Relaxed point defects in CaAs (P-62m)

Each is one defect in a periodic cell, named by the atoms that it adds and removes. Nearby atoms may have rearranged, and its site needn't be the most stable one. Unless it was free, the lattice is the bulk crystal's, which may come from another functional.

As in place of one Ca atom (As25Ca23, charge -5), loosely relaxed in r2SCAN+rVV10:
48
Lattice="-3.9154 6.7817 -5.8843 3.9154 -6.7817 -5.8843 -11.7462 -6.7817 0" pbc="T T T"
As -7.847 -4.462 -10.614
As -3.909 -2.257 -10.52
As -0.042 -0.003 -10.057
Ca -10.274 -9.127 -8.833
As -7.616 -7.429 -8.834
Ca -10.292 -4.456 -8.832
Ca -2.407 -4.381 -8.834
Ca -6.524 -2.386 -8.832
Ca -2.774 0.027 -8.835
As -3.673 -6.755 -7.608
As -7.893 0.03 -7.597
As -0.044 -0.004 -7.606
As 0.074 -4.505 -7.364
As -11.724 -2.248 -7.432
As -3.919 2.267 -7.36
As -7.876 -9.166 -7.128
As -7.845 -4.465 -7.052
As -3.906 -2.255 -7.144
Ca -5.268 -8.803 -5.963
Ca -5.153 -4.693 -5.985
Ca -9.179 -6.84 -5.934
Ca -1.315 -6.629 -5.907
Ca -1.096 -2.26 -5.905
Ca -5.23 0.153 -5.87
Ca -1.362 2.178 -5.942
Ca -5.012 4.521 -5.87
Ca 2.554 -4.603 -5.834
Ca -9.183 -2.023 -5.821
Ca -13.092 -0.059 -5.846
Ca -9.069 2.088 -5.797
As -11.79 -2.386 -4.651
As -3.846 -2.272 -4.688
As -7.834 -4.405 -4.596
As -0.004 -4.516 -4.42
As -3.841 2.277 -4.415
As -7.805 -9.028 -4.349
As -11.701 -6.756 -4.178
As -3.979 -6.752 -4.183
As -7.59 0.026 -4.173
Ca 1.371 -2.381 -2.952
Ca -2.719 0.03 -2.95
Ca -6.708 -6.703 -2.946
Ca -2.511 -4.373 -2.949
Ca -10.384 -4.338 -2.946
Ca -6.351 -2.334 -2.948
As -11.702 -6.759 -1.716
As -7.834 -4.403 -1.301
As -3.846 -2.272 -1.208

As in place of one Ca atom (As25Ca23, charge -2, atomic moments summing to 0.4 μB), relaxed in r2SCAN+rVV10:
48
Lattice="-3.9154 6.7817 -5.8843 3.9154 -6.7817 -5.8843 -11.7462 -6.7817 0" pbc="T T T"
As -7.846 -4.469 -10.599
As -3.893 -2.261 -10.519
As -11.702 -6.804 -10.048
Ca -10.288 -9.172 -8.832
As -7.355 -7.527 -8.833
Ca -10.254 -4.408 -8.832
Ca -2.451 -4.397 -8.831
Ca -6.52 -2.418 -8.83
Ca -2.735 -0.007 -8.833
As -11.703 -6.804 -7.617
As -3.746 -6.752 -7.618
As -7.882 0.029 -7.608
As -11.735 -2.241 -7.444
As -7.885 -9.102 -7.118
As -7.847 -4.47 -7.065
As 0.061 -4.514 -7.101
As -3.892 -2.259 -7.145
As -3.897 2.26 -7.143
Ca -5.172 -4.696 -5.978
Ca -12.91 -4.615 -5.977
Ca -5.248 -8.802 -5.925
Ca -9.179 -6.804 -5.87
Ca -1.454 -6.791 -5.884
Ca -1.178 -2.106 -5.891
Ca -9.164 -2.021 -5.856
Ca -13.094 -0.022 -5.911
Ca -5.37 -0.009 -5.897
Ca -5.094 4.676 -5.889
Ca -8.994 -11.396 -5.803
Ca -9.087 2.085 -5.804
As -11.801 -2.321 -4.663
As -3.869 -2.278 -4.68
As -3.855 2.268 -4.679
As 0.018 -4.522 -4.638
As -7.861 -4.404 -4.614
As -7.818 -9.021 -4.337
As -3.967 -6.752 -4.172
As -11.74 -6.728 -4.168
As -7.662 0.03 -4.161
Ca -10.379 -9.133 -2.95
Ca -6.701 -6.675 -2.946
Ca -2.552 -4.383 -2.947
Ca -10.374 -4.305 -2.947
Ca -6.404 -2.354 -2.947
Ca -2.753 0.011 -2.948
As -11.74 -6.729 -1.728
As -7.861 -4.404 -1.282
As -3.869 -2.279 -1.215

One As vacancy (As53Ca54, charge +1), relaxed in r2SCAN+rVV10:
107
Lattice="11.7462 6.7817 0 0 13.5633 0 0 0 17.6529" pbc="T T T"
As 3.892 2.279 1.213
As 7.859 9.054 1.213
As 3.915 11.302 1.214
As 11.743 15.791 1.214
As 7.832 18.081 1.224
As 3.883 6.757 1.66
As 11.743 6.824 1.659
As 7.871 13.543 1.661
Ca 5.297 4.39 2.905
Ca 8.985 6.777 2.904
Ca 5.279 9.168 2.897
Ca 1.387 11.184 2.897
Ca 5.08 13.548 2.895
Ca 9.21 15.95 2.905
Ca 1.464 2.266 2.978
Ca 1.219 6.911 2.98
Ca 9.065 11.159 2.98
As 3.934 6.795 4.147
As 0.002 13.543 4.145
As 7.813 13.573 4.146
As 0.002 4.52 4.354
As 7.801 9.032 4.589
As 0.007 9.071 4.589
As 3.917 11.301 4.581
As 3.941 15.803 4.588
As 7.833 18.084 4.58
Ca 2.702 4.647 5.817
Ca 10.505 8.907 5.815
Ca 10.292 13.581 5.816
Ca 6.38 6.775 5.862
Ca 2.696 8.932 5.878
Ca 6.583 11.436 5.878
Ca 2.472 13.55 5.874
Ca 6.609 15.704 5.862
Ca 10.509 18.218 5.863
As 0.001 4.52 6.968
As 7.831 4.521 7.119
As 7.829 9.036 7.117
As 3.915 11.304 7.123
As 3.92 15.824 7.115
As 11.742 15.826 7.117
As 3.911 6.771 7.538
As 11.741 6.793 7.538
As 7.845 13.564 7.539
Ca 1.377 2.379 8.762
Ca 5.291 4.395 8.797
Ca 1.165 6.779 8.763
Ca 8.996 6.778 8.798
Ca 5.289 9.157 8.798
Ca 1.371 11.18 8.8
Ca 9.205 11.176 8.762
Ca 5.085 13.561 8.801
Ca 9.207 15.943 8.797
As 0.005 0.003 10.02
As 3.914 6.784 10.021
As 7.833 13.559 10.021
As 0.001 4.519 10.384
As 3.911 2.258 10.456
As 0.004 9.035 10.457
As 7.832 9.045 10.457
As 3.917 11.301 10.457
As 7.833 18.082 10.455
Ca 2.675 4.65 11.708
Ca 6.382 6.787 11.721
Ca 2.681 8.914 11.728
Ca 10.52 8.927 11.707
Ca 6.606 11.431 11.729
Ca 2.465 13.569 11.729
Ca 10.303 13.555 11.709
Ca 6.595 15.696 11.718
Ca 10.521 18.21 11.719
As 3.903 2.266 12.995
As 0.001 4.518 12.985
As 0.001 9.026 12.995
As 7.843 9.048 12.995
As 3.916 11.301 12.988
As 7.832 18.081 12.984
As 0 0.008 13.415
As 3.91 6.776 13.416
As 7.841 13.561 13.417
Ca 5.3 4.395 14.639
Ca 8.99 6.767 14.639
Ca 5.292 9.162 14.643
Ca 1.377 11.175 14.642
Ca 5.077 13.558 14.643
Ca 9.203 15.95 14.641
Ca 1.344 2.416 14.685
Ca 1.148 6.73 14.688
Ca 9.254 11.184 14.685
As 3.929 6.786 15.894
As 7.822 13.571 15.894
As 11.744 20.33 15.892
As 0.006 9.047 16.331
As 7.822 9.039 16.33
As 3.916 11.3 16.329
As 3.92 15.814 16.329
As 7.832 18.08 16.338
As 0 4.518 16.55
Ca 2.731 4.654 17.539
Ca 10.497 8.873 17.539
Ca 10.268 13.6 17.542
Ca 6.382 6.779 17.595
Ca 2.69 8.914 17.589
Ca 6.6 11.436 17.586
Ca 2.462 13.562 17.587
Ca 6.602 15.698 17.597
Ca 10.513 18.213 17.594

One As vacancy (As53Ca54, charge -4, atomic moments summing to 0.5 μB), relaxed in r2SCAN+rVV10:
107
Lattice="11.7462 6.7817 0 0 13.5633 0 0 0 17.6529" pbc="T T T"
As 3.908 11.297 1.247
As 7.823 4.517 1.253
As 3.889 2.271 1.379
As 7.836 9.045 1.453
As 11.736 15.805 1.469
As 3.876 6.762 1.683
As 11.732 6.814 1.681
As 7.862 13.542 1.68
Ca 5.297 4.407 2.944
Ca 8.981 6.768 2.94
Ca 5.27 9.162 2.937
Ca 1.375 11.179 2.944
Ca 5.087 13.533 2.934
Ca 9.198 15.949 2.946
Ca 1.428 2.263 3.01
Ca 1.211 6.897 3.02
Ca 9.071 11.17 3.007
As 3.924 6.79 4.198
As 7.812 13.57 4.194
As 11.734 20.327 4.196
As 7.804 9.028 4.45
As 11.741 11.297 4.42
As 3.93 15.804 4.504
As 11.736 15.845 4.462
As 7.824 4.521 4.625
As 3.913 11.299 4.623
Ca 2.724 4.583 5.865
Ca 6.437 6.877 5.9
Ca 2.568 8.938 5.909
Ca 10.374 8.905 5.87
Ca 6.636 11.323 5.904
Ca 2.5 13.603 5.904
Ca 10.344 13.673 5.869
Ca 6.532 15.704 5.899
Ca 10.553 18.113 5.899
As 11.734 11.296 7.013
As 7.821 4.519 7.146
As 3.911 11.298 7.147
As 3.908 2.256 7.281
As 7.82 9.036 7.343
As 11.736 15.823 7.332
As 3.9 6.772 7.565
As 11.733 6.786 7.566
As 7.831 13.558 7.566
Ca 1.342 2.371 8.81
Ca 5.29 4.414 8.831
Ca 1.154 6.78 8.811
Ca 8.991 6.767 8.828
Ca 5.27 9.152 8.832
Ca 1.362 11.177 8.835
Ca 9.195 11.183 8.809
Ca 5.088 13.539 8.833
Ca 9.197 15.937 8.829
As 3.903 6.779 10.074
As 11.733 6.78 10.075
As 7.823 13.557 10.075
As 7.825 9.042 10.293
As 11.737 15.816 10.311
As 3.9 2.257 10.364
As 7.823 4.518 10.497
As 3.911 11.299 10.498
As 11.732 11.298 10.45
Ca 2.696 4.581 11.755
Ca 6.443 6.899 11.757
Ca 2.548 8.921 11.762
Ca 10.373 8.927 11.758
Ca 6.66 11.309 11.766
Ca 2.492 13.628 11.762
Ca 10.358 13.66 11.757
Ca 6.512 15.698 11.757
Ca 10.567 18.097 11.76
As 7.819 4.52 13.007
As 3.91 11.3 13.011
As 11.731 11.296 13.024
As 3.89 2.261 13.179
As 11.74 15.809 13.239
As 7.832 9.045 13.257
As 3.897 6.775 13.441
As 11.737 6.792 13.444
As 7.831 13.553 13.444
Ca 1.301 2.418 14.744
Ca 5.304 4.418 14.68
Ca 1.139 6.711 14.734
Ca 8.993 6.74 14.678
Ca 5.252 9.161 14.683
Ca 1.38 11.193 14.68
Ca 9.257 11.205 14.74
Ca 5.086 13.53 14.688
Ca 9.17 15.95 14.671
As 3.917 6.788 15.946
As 7.813 13.568 15.95
As 11.732 20.326 15.948
As 7.81 9.033 16.122
As 11.739 15.83 16.111
As 3.911 15.813 16.222
As 7.822 4.516 16.388
As 3.908 11.297 16.382
As 11.727 11.293 16.716
Ca 2.782 4.587 17.573
Ca 6.447 6.894 17.633
Ca 10.323 8.843 17.571
Ca 2.53 8.926 17.624
Ca 6.657 11.306 17.621
Ca 2.493 13.62 17.626
Ca 10.325 13.752 17.573
Ca 6.518 15.699 17.637
Ca 10.568 18.08 17.632

One As vacancy (As53Ca54, charge -2, atomic moments summing to 0.5 μB), relaxed in r2SCAN+rVV10:
107
Lattice="11.7462 6.7817 0 0 13.5633 0 0 0 17.6529" pbc="T T T"
As 7.839 9.044 1.248
As 3.888 11.294 1.241
As 7.818 18.064 1.25
As 11.726 15.791 1.352
As 3.885 2.263 1.455
As 3.861 6.744 1.677
As 11.734 6.811 1.679
As 7.846 13.541 1.683
Ca 5.277 4.367 2.939
Ca 8.983 6.747 2.93
Ca 5.239 9.154 2.927
Ca 1.363 11.176 2.927
Ca 5.047 13.557 2.932
Ca 9.184 15.939 2.934
Ca 1.449 2.265 3.006
Ca 1.201 6.886 3.005
Ca 9.046 11.171 3.014
As 3.908 6.777 4.181
As 7.793 13.57 4.184
As 11.733 20.313 4.181
As 11.721 11.295 4.403
As 3.921 15.805 4.462
As 11.728 15.837 4.53
As 7.785 9.021 4.614
As 3.889 11.292 4.61
As 7.82 18.07 4.612
Ca 2.733 4.535 5.86
Ca 6.36 6.757 5.888
Ca 2.615 8.921 5.897
Ca 10.495 8.898 5.852
Ca 6.555 11.43 5.9
Ca 2.521 13.639 5.9
Ca 10.297 13.623 5.857
Ca 6.476 15.704 5.894
Ca 10.521 18.157 5.889
As 11.731 11.3 7.01
As 7.811 9.029 7.149
As 3.886 11.292 7.146
As 7.818 18.068 7.145
As 11.725 15.816 7.236
As 3.902 15.815 7.315
As 3.889 6.762 7.562
As 11.73 6.781 7.56
As 7.82 13.556 7.563
Ca 1.376 2.37 8.799
Ca 5.267 4.373 8.822
Ca 1.151 6.771 8.8
Ca 8.992 6.752 8.821
Ca 5.249 9.146 8.825
Ca 1.349 11.174 8.826
Ca 9.192 11.187 8.801
Ca 5.052 13.564 8.825
Ca 9.186 15.928 8.823
As 3.891 6.769 10.058
As 7.811 13.557 10.059
As 11.735 20.336 10.057
As 3.894 2.252 10.308
As 11.731 11.297 10.428
As 11.73 15.807 10.397
As 7.815 9.033 10.484
As 3.891 11.291 10.484
As 7.82 18.067 10.483
Ca 2.715 4.528 11.746
Ca 6.363 6.772 11.749
Ca 10.508 8.92 11.742
Ca 10.314 13.6 11.747
Ca 2.602 8.903 11.757
Ca 6.582 11.423 11.755
Ca 2.518 13.662 11.754
Ca 6.454 15.7 11.752
Ca 10.536 18.147 11.752
As 7.826 9.041 13.032
As 3.892 11.289 13.009
As 11.735 11.298 13.016
As 7.822 18.071 13.007
As 11.731 15.798 13.129
As 3.889 2.256 13.222
As 3.889 6.767 13.44
As 11.736 6.78 13.437
As 7.824 13.552 13.439
Ca 1.328 2.411 14.713
Ca 5.295 4.391 14.663
Ca 1.139 6.712 14.728
Ca 8.989 6.743 14.673
Ca 5.251 9.152 14.682
Ca 1.364 11.179 14.676
Ca 9.253 11.2 14.73
Ca 5.06 13.539 14.668
Ca 9.171 15.941 14.67
As 3.91 6.773 15.934
As 7.8 13.569 15.932
As 11.736 20.321 15.93
As 3.908 15.807 16.099
As 11.733 15.823 16.229
As 7.805 9.032 16.356
As 3.89 11.292 16.366
As 7.819 18.067 16.373
As 11.737 11.306 16.653
Ca 2.806 4.505 17.559
Ca 6.364 6.761 17.631
Ca 2.599 8.906 17.616
Ca 10.484 8.857 17.565
Ca 6.574 11.434 17.62
Ca 2.532 13.678 17.609
Ca 10.273 13.676 17.564
Ca 6.436 15.703 17.621
Ca 10.532 18.143 17.625
